Relaxed structures from a DFT study of Mn at the Σ19 (331)[1-10] symmetric tilt grain boundary in fcc Cu

They can include metastable forms and reference structures, such as a clean host or a free molecule. Learned potentials proposed many of the starting structures, and made any amorphous part.

A slab (Cu223Mn, net moment 4.6 μB), relaxed in r2SCAN with the first 40 atoms held:
224
Lattice="10.1135 0 0 5.0567 11.0209 0 0 0 35.09" pbc="T T F"
Cu 2.552 3.727 16.193
Cu 5.08 3.727 16.193
Cu 7.609 3.727 16.193
Cu 10.136 3.727 16.193
Cu 6.344 9.017 16.222
Cu 8.873 9.017 16.222
Cu 11.401 9.017 16.222
Cu 13.929 9.017 16.222
Cu 5.08 7.002 16.866
Cu 7.609 7.002 16.866
Cu 10.136 7.002 16.866
Cu 12.665 7.002 16.866
Cu 1.288 1.802 16.977
Cu 3.816 1.802 16.977
Cu 6.344 1.802 16.977
Cu 8.873 1.802 16.977
Cu 3.816 5.092 17.889
Cu 6.344 5.092 17.889
Cu 8.873 5.092 17.889
Cu 11.401 5.092 17.889
Cu 6.344 10.6 18.014
Cu 8.873 10.6 18.014
Cu 11.401 10.6 18.014
Cu 13.929 10.6 18.014
Cu 3.816 7.354 18.901
Cu 6.344 7.354 18.901
Cu 8.873 7.354 18.901
Cu 11.401 7.354 18.901
Cu 2.552 1.525 19.023
Cu 5.08 1.525 19.023
Cu 7.609 1.525 19.023
Cu 10.136 1.525 19.023
Cu 3.816 3.534 19.698
Cu 6.344 3.534 19.698
Cu 8.873 3.534 19.698
Cu 11.401 3.534 19.698
Cu 5.08 9.261 19.727
Cu 7.609 9.261 19.727
Cu 10.136 9.261 19.727
Cu 12.665 9.261 19.727
Cu 1.292 0.406 6.471
Cu 3.82 0.406 6.471
Cu 6.348 0.406 6.471
Cu 8.877 0.406 6.471
Cu 5.085 5.934 6.475
Cu 7.613 5.934 6.474
Cu 10.141 5.935 6.474
Cu 12.67 5.935 6.474
Cu 3.821 3.914 7.165
Cu 6.349 3.914 7.165
Cu 8.877 3.914 7.165
Cu 11.406 3.914 7.165
Cu 5.084 9.421 7.181
Cu 7.612 9.421 7.181
Cu 10.141 9.421 7.181
Cu 12.669 9.421 7.181
Cu 2.555 1.915 7.946
Cu 5.083 1.915 7.946
Cu 7.612 1.915 7.946
Cu 10.14 1.915 7.946
Cu 3.819 7.436 7.968
Cu 6.347 7.436 7.968
Cu 8.876 7.436 7.968
Cu 11.404 7.436 7.968
Cu 2.554 5.366 8.825
Cu 5.082 5.366 8.825
Cu 7.611 5.366 8.825
Cu 10.139 5.366 8.825
Cu 6.346 10.882 8.838
Cu 8.875 10.882 8.838
Cu 11.403 10.882 8.838
Cu 13.931 10.882 8.837
Cu 3.818 3.309 9.616
Cu 6.346 3.309 9.616
Cu 8.874 3.309 9.616
Cu 11.403 3.309 9.616
Cu 5.082 8.852 9.646
Cu 7.61 8.852 9.646
Cu 10.138 8.852 9.646
Cu 12.667 8.852 9.646
Cu 3.818 6.822 10.445
Cu 6.346 6.822 10.445
Cu 8.875 6.822 10.445
Cu 11.403 6.822 10.445
Cu 2.554 1.295 10.457
Cu 5.082 1.295 10.457
Cu 7.61 1.295 10.457
Cu 10.139 1.295 10.457
Cu 2.554 4.756 11.241
Cu 5.082 4.756 11.241
Cu 7.61 4.756 11.241
Cu 10.139 4.756 11.241
Cu 6.346 10.309 11.304
Cu 8.875 10.309 11.304
Cu 11.403 10.309 11.304
Cu 13.931 10.309 11.304
Cu 1.289 2.721 12.087
Cu 3.818 2.721 12.087
Cu 6.346 2.721 12.087
Cu 8.874 2.721 12.087
Cu 5.082 8.291 12.099
Cu 7.61 8.291 12.099
Cu 10.138 8.291 12.099
Cu 12.667 8.291 12.099
Cu 3.817 6.218 12.858
Cu 6.346 6.218 12.858
Cu 8.874 6.218 12.858
Cu 11.402 6.218 12.858
Cu 2.553 0.716 12.972
Cu 5.082 0.716 12.972
Cu 7.61 0.716 12.972
Cu 10.138 0.716 12.972
Cu 2.554 4.171 13.688
Cu 5.082 4.171 13.688
Cu 7.611 4.171 13.688
Cu 10.139 4.171 13.688
Cu 6.346 9.751 13.807
Cu 8.875 9.752 13.807
Cu 11.403 9.751 13.807
Cu 13.931 9.751 13.807
Cu 5.084 7.679 14.487
Cu 7.612 7.679 14.487
Cu 10.141 7.679 14.487
Cu 12.669 7.679 14.487
Cu 1.291 2.16 14.575
Cu 3.82 2.159 14.575
Cu 6.348 2.16 14.575
Cu 8.876 2.159 14.575
Cu 3.818 5.635 15.271
Cu 6.347 5.635 15.271
Cu 8.875 5.635 15.271
Cu 11.403 5.635 15.271
Cu 2.553 0.102 15.591
Cu 5.081 0.103 15.591
Cu 7.61 0.103 15.591
Cu 10.138 0.103 15.591
Cu 5.08 5.648 20.297
Cu 7.61 5.648 20.297
Cu 10.137 5.648 20.3
Cu 12.665 5.648 20.3
Cu 1.289 0.158 20.625
Cu 3.817 0.158 20.625
Cu 6.346 0.157 20.624
Cu 8.874 0.157 20.624
Cu 3.813 7.696 21.318
Cu 6.343 7.696 21.316
Cu 8.873 7.696 21.318
Cu 11.4 7.695 21.32
Cu 2.551 2.191 21.418
Cu 5.08 2.19 21.415
Cu 7.608 2.191 21.415
Cu 10.137 2.191 21.418
Cu 3.813 4.267 22.096
Cu 6.343 4.268 22.091
Cu 8.872 4.267 22.096
Cu 11.399 4.266 22.099
Cu 5.079 9.712 22.214
Cu 7.607 9.712 22.214
Cu 10.136 9.711 22.215
Cu 12.663 9.711 22.215
Cu 5.077 6.257 22.913
Cu 7.608 6.257 22.913
Cu 10.137 6.256 22.921
Cu 12.662 6.255 22.92
Cu 1.286 0.736 23.047
Cu 3.815 0.733 23.043
Cu 6.343 0.733 23.044
Cu 8.871 0.734 23.043
Cu 2.551 2.799 23.811
Cu 5.08 2.803 23.801
Cu 7.609 2.803 23.801
Cu 10.138 2.799 23.811
Cu 3.815 8.26 23.81
Cu 6.344 8.259 23.805
Cu 8.873 8.26 23.81
Cu 11.401 8.262 23.814
Cu 3.814 4.829 24.584
Cu 6.343 4.833 24.578
Cu 8.873 4.829 24.584
Cu 11.4 4.821 24.593
Cu 5.079 10.3 24.661
Cu 7.607 10.3 24.661
Cu 10.135 10.301 24.668
Cu 12.665 10.301 24.668
Cu 5.081 6.825 25.425
Cu 7.607 6.825 25.425
Cu 10.14 6.819 25.429
Cu 12.662 6.819 25.43
Cu 1.288 1.33 25.486
Cu 3.816 1.331 25.46
Cu 6.345 1.33 25.459
Cu 8.873 1.331 25.46
Cu 2.547 3.376 26.249
Cu 5.082 3.391 26.222
Cu 7.605 3.391 26.222
Cu 10.14 3.376 26.249
Cu 6.344 8.848 26.253
Cu 8.88 8.841 26.258
Cu 13.921 8.841 26.258
Cu 11.401 8.85 26.265
Cu 3.822 5.433 27.088
Cu 6.344 5.436 27.097
Cu 8.866 5.433 27.088
Cu 11.401 5.427 27.101
Cu 5.054 10.913 27.121
Cu 7.637 10.913 27.121
Cu 10.146 10.934 27.144
Cu 12.657 10.934 27.144
Cu 3.848 1.933 27.899
Cu 6.345 1.93 27.894
Cu 8.841 1.933 27.899
Cu 5.083 7.407 27.91
Cu 7.607 7.407 27.911
Cu 10.136 7.395 27.916
Cu 12.667 7.395 27.916
Mn 1.288 1.819 28.168
Cu 5.087 3.948 28.591
Cu 7.603 3.948 28.591
Cu 2.567 3.982 28.618
Cu 10.122 3.982 28.618
Cu 6.347 9.444 28.602
Cu 8.878 9.414 28.615
Cu 11.403 9.407 28.616
Cu 13.928 9.414 28.615

A slab (Cu223Mn, net moment 4.3 μB), relaxed in r2SCAN with the first 40 atoms held:
224
Lattice="10.1135 0 0 5.0567 11.0209 0 0 0 35.09" pbc="T T F"
Cu 2.552 3.727 16.193
Cu 5.08 3.727 16.193
Cu 7.609 3.727 16.193
Cu 10.136 3.727 16.193
Cu 6.344 9.017 16.222
Cu 8.873 9.017 16.222
Cu 11.401 9.017 16.222
Cu 13.929 9.017 16.222
Cu 5.08 7.002 16.866
Cu 7.609 7.002 16.866
Cu 10.136 7.002 16.866
Cu 12.665 7.002 16.866
Cu 1.288 1.802 16.977
Cu 3.816 1.802 16.977
Cu 6.344 1.802 16.977
Cu 8.873 1.802 16.977
Cu 3.816 5.092 17.889
Cu 6.344 5.092 17.889
Cu 8.873 5.092 17.889
Cu 11.401 5.092 17.889
Cu 6.344 10.6 18.014
Cu 8.873 10.6 18.014
Cu 11.401 10.6 18.014
Cu 13.929 10.6 18.014
Cu 3.816 7.354 18.901
Cu 6.344 7.354 18.901
Cu 8.873 7.354 18.901
Cu 11.401 7.354 18.901
Cu 2.552 1.525 19.023
Cu 5.08 1.525 19.023
Cu 7.609 1.525 19.023
Cu 10.136 1.525 19.023
Cu 3.816 3.534 19.698
Cu 6.344 3.534 19.698
Cu 8.873 3.534 19.698
Cu 11.401 3.534 19.698
Cu 5.08 9.261 19.727
Cu 7.609 9.261 19.727
Cu 10.136 9.261 19.727
Cu 12.665 9.261 19.727
Cu 1.292 0.405 6.471
Cu 3.82 0.405 6.472
Cu 6.348 0.405 6.472
Cu 8.877 0.405 6.472
Cu 5.085 5.934 6.475
Cu 7.613 5.934 6.475
Cu 10.141 5.934 6.475
Cu 12.67 5.934 6.475
Cu 3.821 3.914 7.166
Cu 6.349 3.914 7.166
Cu 8.877 3.914 7.166
Cu 11.406 3.914 7.166
Cu 5.084 9.421 7.181
Cu 7.612 9.421 7.181
Cu 10.141 9.421 7.181
Cu 12.669 9.421 7.181
Cu 2.555 1.915 7.946
Cu 5.083 1.915 7.947
Cu 7.612 1.915 7.946
Cu 10.14 1.915 7.946
Cu 3.819 7.435 7.968
Cu 6.347 7.435 7.968
Cu 8.876 7.435 7.968
Cu 11.404 7.435 7.968
Cu 2.554 5.365 8.826
Cu 5.082 5.365 8.826
Cu 7.611 5.365 8.826
Cu 10.139 5.365 8.826
Cu 6.346 10.882 8.838
Cu 8.875 10.882 8.838
Cu 11.403 10.882 8.838
Cu 13.931 10.882 8.838
Cu 3.818 3.309 9.617
Cu 6.346 3.309 9.617
Cu 8.874 3.309 9.617
Cu 11.403 3.309 9.617
Cu 5.082 8.852 9.646
Cu 7.61 8.852 9.646
Cu 10.138 8.852 9.646
Cu 12.667 8.852 9.646
Cu 3.818 6.822 10.445
Cu 6.346 6.822 10.445
Cu 8.874 6.822 10.445
Cu 11.403 6.822 10.445
Cu 2.554 1.295 10.457
Cu 5.082 1.295 10.457
Cu 7.611 1.295 10.457
Cu 10.139 1.295 10.457
Cu 2.554 4.756 11.241
Cu 5.082 4.756 11.241
Cu 7.61 4.756 11.241
Cu 10.138 4.756 11.241
Cu 6.346 10.309 11.305
Cu 8.875 10.309 11.305
Cu 11.403 10.309 11.305
Cu 13.931 10.309 11.305
Cu 1.289 2.72 12.088
Cu 3.818 2.721 12.088
Cu 6.346 2.721 12.088
Cu 8.874 2.72 12.088
Cu 5.082 8.291 12.099
Cu 7.61 8.291 12.099
Cu 10.138 8.291 12.099
Cu 12.667 8.291 12.099
Cu 3.817 6.218 12.858
Cu 6.346 6.218 12.858
Cu 8.874 6.218 12.858
Cu 11.402 6.218 12.858
Cu 2.553 0.716 12.972
Cu 5.082 0.716 12.972
Cu 7.61 0.716 12.972
Cu 10.138 0.716 12.972
Cu 2.554 4.171 13.688
Cu 5.082 4.171 13.688
Cu 7.611 4.171 13.688
Cu 10.139 4.171 13.688
Cu 6.346 9.751 13.807
Cu 8.874 9.751 13.807
Cu 11.403 9.751 13.807
Cu 13.931 9.751 13.807
Cu 5.084 7.679 14.487
Cu 7.612 7.679 14.487
Cu 10.141 7.679 14.487
Cu 12.669 7.679 14.487
Cu 1.291 2.159 14.575
Cu 3.82 2.159 14.575
Cu 6.348 2.159 14.575
Cu 8.876 2.159 14.575
Cu 3.818 5.635 15.271
Cu 6.347 5.635 15.271
Cu 8.875 5.635 15.271
Cu 11.403 5.635 15.271
Cu 2.553 0.102 15.591
Cu 5.081 0.102 15.591
Cu 7.61 0.103 15.591
Cu 10.138 0.103 15.591
Cu 5.08 5.649 20.297
Cu 7.608 5.65 20.299
Cu 12.666 5.65 20.299
Cu 10.137 5.65 20.295
Cu 1.289 0.156 20.626
Cu 3.817 0.156 20.625
Cu 6.345 0.156 20.625
Cu 8.874 0.156 20.627
Cu 3.816 7.699 21.319
Cu 6.342 7.699 21.318
Cu 8.87 7.698 21.317
Cu 11.401 7.698 21.317
Cu 2.551 2.188 21.416
Cu 5.08 2.189 21.415
Cu 7.608 2.188 21.416
Cu 10.136 2.189 21.417
Cu 3.814 4.268 22.092
Cu 6.343 4.267 22.092
Cu 8.872 4.27 22.09
Cu 11.398 4.27 22.089
Cu 5.079 9.713 22.219
Cu 7.607 9.712 22.221
Cu 10.135 9.709 22.212
Cu 12.663 9.712 22.221
Cu 5.078 6.258 22.914
Cu 7.605 6.259 22.915
Cu 10.135 6.261 22.912
Cu 12.665 6.259 22.914
Cu 1.287 0.73 23.05
Cu 3.814 0.729 23.045
Cu 6.343 0.729 23.045
Cu 8.87 0.73 23.05
Cu 2.546 2.804 23.798
Cu 5.08 2.798 23.799
Cu 7.614 2.804 23.797
Cu 10.137 2.8 23.803
Cu 3.816 8.264 23.815
Cu 6.343 8.264 23.815
Cu 8.871 8.26 23.812
Cu 11.401 8.259 23.812
Cu 3.817 4.824 24.577
Cu 6.342 4.824 24.577
Cu 8.874 4.832 24.575
Cu 11.398 4.832 24.575
Cu 5.079 10.3 24.676
Cu 7.611 10.3 24.686
Cu 10.136 10.292 24.669
Cu 12.661 10.3 24.686
Cu 5.08 6.821 25.426
Cu 7.602 6.817 25.422
Cu 10.136 6.824 25.426
Cu 12.671 6.817 25.422
Cu 1.284 1.326 25.469
Cu 3.804 1.334 25.456
Cu 6.356 1.335 25.457
Cu 8.876 1.326 25.468
Cu 2.541 3.392 26.222
Cu 5.079 3.377 26.225
Cu 7.617 3.392 26.221
Cu 10.136 3.386 26.223
Cu 6.338 8.848 26.27
Cu 8.858 8.831 26.276
Cu 11.414 8.83 26.275
Cu 13.934 8.848 26.27
Cu 3.818 5.415 27.082
Cu 6.341 5.415 27.083
Cu 8.874 5.427 27.082
Cu 11.398 5.428 27.082
Cu 5.08 10.938 27.161
Cu 7.587 10.937 27.183
Mn 10.137 10.929 27.212
Cu 12.687 10.938 27.184
Cu 1.282 1.944 27.904
Cu 8.878 1.944 27.903
Cu 3.79 1.98 27.901
Cu 6.37 1.981 27.901
Cu 5.08 7.375 27.916
Cu 7.593 7.367 27.909
Cu 10.137 7.382 27.917
Cu 12.681 7.367 27.91
Cu 2.539 3.979 28.604
Cu 5.08 3.963 28.601
Cu 7.621 3.979 28.604
Cu 10.137 3.959 28.591
Cu 6.335 9.388 28.624
Cu 13.941 9.387 28.624
Cu 8.847 9.342 28.673
Cu 11.429 9.343 28.672

A slab (Cu223Mn, net moment 4.7 μB), relaxed in r2SCAN with the first 40 atoms held:
224
Lattice="10.1135 0 0 5.0567 11.0209 0 0 0 35.09" pbc="T T F"
Cu 2.552 3.727 16.193
Cu 5.08 3.727 16.193
Cu 7.609 3.727 16.193
Cu 10.136 3.727 16.193
Cu 6.344 9.017 16.222
Cu 8.873 9.017 16.222
Cu 11.401 9.017 16.222
Cu 13.929 9.017 16.222
Cu 5.08 7.002 16.866
Cu 7.609 7.002 16.866
Cu 10.136 7.002 16.866
Cu 12.665 7.002 16.866
Cu 1.288 1.802 16.977
Cu 3.816 1.802 16.977
Cu 6.344 1.802 16.977
Cu 8.873 1.802 16.977
Cu 3.816 5.092 17.889
Cu 6.344 5.092 17.889
Cu 8.873 5.092 17.889
Cu 11.401 5.092 17.889
Cu 6.344 10.6 18.014
Cu 8.873 10.6 18.014
Cu 11.401 10.6 18.014
Cu 13.929 10.6 18.014
Cu 3.816 7.354 18.901
Cu 6.344 7.354 18.901
Cu 8.873 7.354 18.901
Cu 11.401 7.354 18.901
Cu 2.552 1.525 19.023
Cu 5.08 1.525 19.023
Cu 7.609 1.525 19.023
Cu 10.136 1.525 19.023
Cu 3.816 3.534 19.698
Cu 6.344 3.534 19.698
Cu 8.873 3.534 19.698
Cu 11.401 3.534 19.698
Cu 5.08 9.261 19.727
Cu 7.609 9.261 19.727
Cu 10.136 9.261 19.727
Cu 12.665 9.261 19.727
Cu 1.292 0.406 6.471
Cu 3.82 0.406 6.471
Cu 6.348 0.406 6.471
Cu 8.877 0.406 6.471
Cu 5.085 5.934 6.474
Cu 7.613 5.934 6.474
Cu 10.141 5.934 6.474
Cu 12.67 5.934 6.475
Cu 3.82 3.914 7.165
Cu 6.349 3.914 7.165
Cu 8.877 3.914 7.165
Cu 11.406 3.914 7.165
Cu 5.084 9.421 7.18
Cu 7.612 9.421 7.18
Cu 10.141 9.421 7.181
Cu 12.669 9.421 7.181
Cu 2.555 1.915 7.946
Cu 5.083 1.915 7.946
Cu 7.612 1.915 7.946
Cu 10.14 1.915 7.946
Cu 3.819 7.436 7.968
Cu 6.347 7.436 7.967
Cu 8.876 7.436 7.968
Cu 11.404 7.436 7.968
Cu 2.554 5.366 8.825
Cu 5.082 5.366 8.825
Cu 7.611 5.366 8.825
Cu 10.139 5.366 8.825
Cu 6.346 10.882 8.838
Cu 8.875 10.882 8.837
Cu 11.403 10.882 8.837
Cu 13.931 10.882 8.838
Cu 3.817 3.309 9.616
Cu 6.346 3.309 9.616
Cu 8.874 3.309 9.616
Cu 11.403 3.309 9.616
Cu 5.082 8.852 9.645
Cu 7.61 8.852 9.645
Cu 10.138 8.852 9.645
Cu 12.667 8.852 9.645
Cu 3.818 6.822 10.445
Cu 6.346 6.822 10.444
Cu 8.874 6.822 10.445
Cu 11.403 6.822 10.445
Cu 2.554 1.295 10.457
Cu 5.082 1.295 10.457
Cu 7.61 1.295 10.457
Cu 10.139 1.295 10.457
Cu 2.553 4.756 11.241
Cu 5.082 4.756 11.241
Cu 7.61 4.756 11.241
Cu 10.139 4.757 11.241
Cu 6.346 10.309 11.304
Cu 8.875 10.309 11.304
Cu 11.403 10.309 11.304
Cu 13.931 10.309 11.304
Cu 1.289 2.721 12.088
Cu 3.817 2.72 12.087
Cu 6.346 2.721 12.087
Cu 8.874 2.721 12.087
Cu 5.082 8.291 12.099
Cu 7.61 8.291 12.099
Cu 10.138 8.291 12.099
Cu 12.667 8.291 12.099
Cu 3.817 6.218 12.858
Cu 6.346 6.218 12.858
Cu 8.874 6.218 12.858
Cu 11.402 6.218 12.858
Cu 2.553 0.716 12.972
Cu 5.082 0.716 12.972
Cu 7.61 0.716 12.972
Cu 10.138 0.716 12.972
Cu 2.554 4.171 13.688
Cu 5.082 4.17 13.688
Cu 7.611 4.17 13.688
Cu 10.139 4.171 13.688
Cu 6.346 9.751 13.807
Cu 8.874 9.751 13.807
Cu 11.403 9.751 13.807
Cu 13.931 9.751 13.807
Cu 5.084 7.679 14.486
Cu 7.612 7.679 14.486
Cu 10.14 7.679 14.487
Cu 12.669 7.679 14.487
Cu 1.291 2.159 14.575
Cu 3.82 2.159 14.575
Cu 6.348 2.159 14.575
Cu 8.876 2.159 14.575
Cu 3.818 5.635 15.271
Cu 6.347 5.635 15.271
Cu 8.875 5.635 15.271
Cu 11.403 5.635 15.272
Cu 2.553 0.102 15.591
Cu 5.082 0.102 15.591
Cu 7.61 0.102 15.591
Cu 10.138 0.103 15.591
Cu 5.08 5.649 20.299
Cu 7.609 5.649 20.298
Cu 10.137 5.649 20.299
Cu 12.666 5.649 20.3
Cu 1.289 0.157 20.624
Cu 3.817 0.156 20.624
Cu 6.346 0.156 20.625
Cu 8.873 0.156 20.625
Cu 3.814 7.694 21.319
Cu 6.343 7.695 21.32
Cu 8.872 7.694 21.319
Cu 11.4 7.694 21.318
Cu 2.551 2.192 21.416
Cu 5.08 2.192 21.416
Cu 7.608 2.192 21.416
Cu 10.136 2.193 21.416
Cu 3.814 4.271 22.095
Cu 6.342 4.27 22.094
Cu 8.87 4.271 22.095
Cu 11.399 4.273 22.093
Cu 5.079 9.709 22.215
Cu 7.607 9.709 22.215
Cu 10.136 9.709 22.219
Cu 12.663 9.709 22.219
Cu 5.079 6.258 22.921
Cu 7.606 6.258 22.921
Cu 10.135 6.259 22.925
Cu 12.663 6.259 22.925
Cu 1.286 0.735 23.04
Cu 3.815 0.733 23.041
Cu 6.343 0.733 23.042
Cu 8.871 0.733 23.041
Cu 2.55 2.809 23.8
Cu 5.08 2.804 23.804
Cu 7.609 2.804 23.804
Cu 10.138 2.809 23.8
Cu 3.816 8.258 23.812
Cu 6.344 8.259 23.816
Cu 8.872 8.258 23.813
Cu 11.4 8.259 23.817
Cu 3.814 4.832 24.59
Cu 6.343 4.828 24.587
Cu 8.872 4.831 24.589
Cu 11.4 4.833 24.592
Cu 5.079 10.302 24.663
Cu 7.607 10.302 24.663
Cu 10.136 10.3 24.669
Cu 12.663 10.299 24.669
Cu 5.079 6.822 25.438
Cu 7.608 6.822 25.438
Cu 10.138 6.828 25.443
Cu 12.663 6.828 25.443
Cu 1.287 1.336 25.451
Cu 3.81 1.333 25.451
Cu 6.344 1.325 25.457
Cu 8.878 1.333 25.451
Cu 2.551 3.386 26.231
Cu 5.08 3.375 26.23
Cu 7.606 3.374 26.23
Cu 10.135 3.386 26.231
Cu 6.344 8.854 26.265
Cu 8.872 8.852 26.256
Cu 11.4 8.866 26.294
Cu 13.928 8.853 26.256
Cu 3.818 5.421 27.105
Cu 6.343 5.415 27.1
Cu 8.87 5.421 27.105
Cu 11.4 5.435 27.113
Cu 5.089 10.943 27.132
Cu 7.6 10.943 27.132
Cu 10.125 10.936 27.137
Cu 12.677 10.936 27.137
Cu 1.287 1.928 27.894
Cu 3.813 1.919 27.898
Cu 6.344 1.902 27.909
Cu 8.875 1.918 27.898
Cu 5.086 7.389 27.914
Cu 7.603 7.389 27.914
Cu 10.132 7.409 27.923
Cu 12.671 7.41 27.923
Cu 2.553 3.933 28.597
Cu 5.082 3.924 28.594
Cu 7.607 3.924 28.594
Cu 10.136 3.933 28.597
Cu 6.346 9.414 28.614
Cu 8.825 9.413 28.604
Cu 13.979 9.414 28.604
Mn 11.402 9.505 28.841
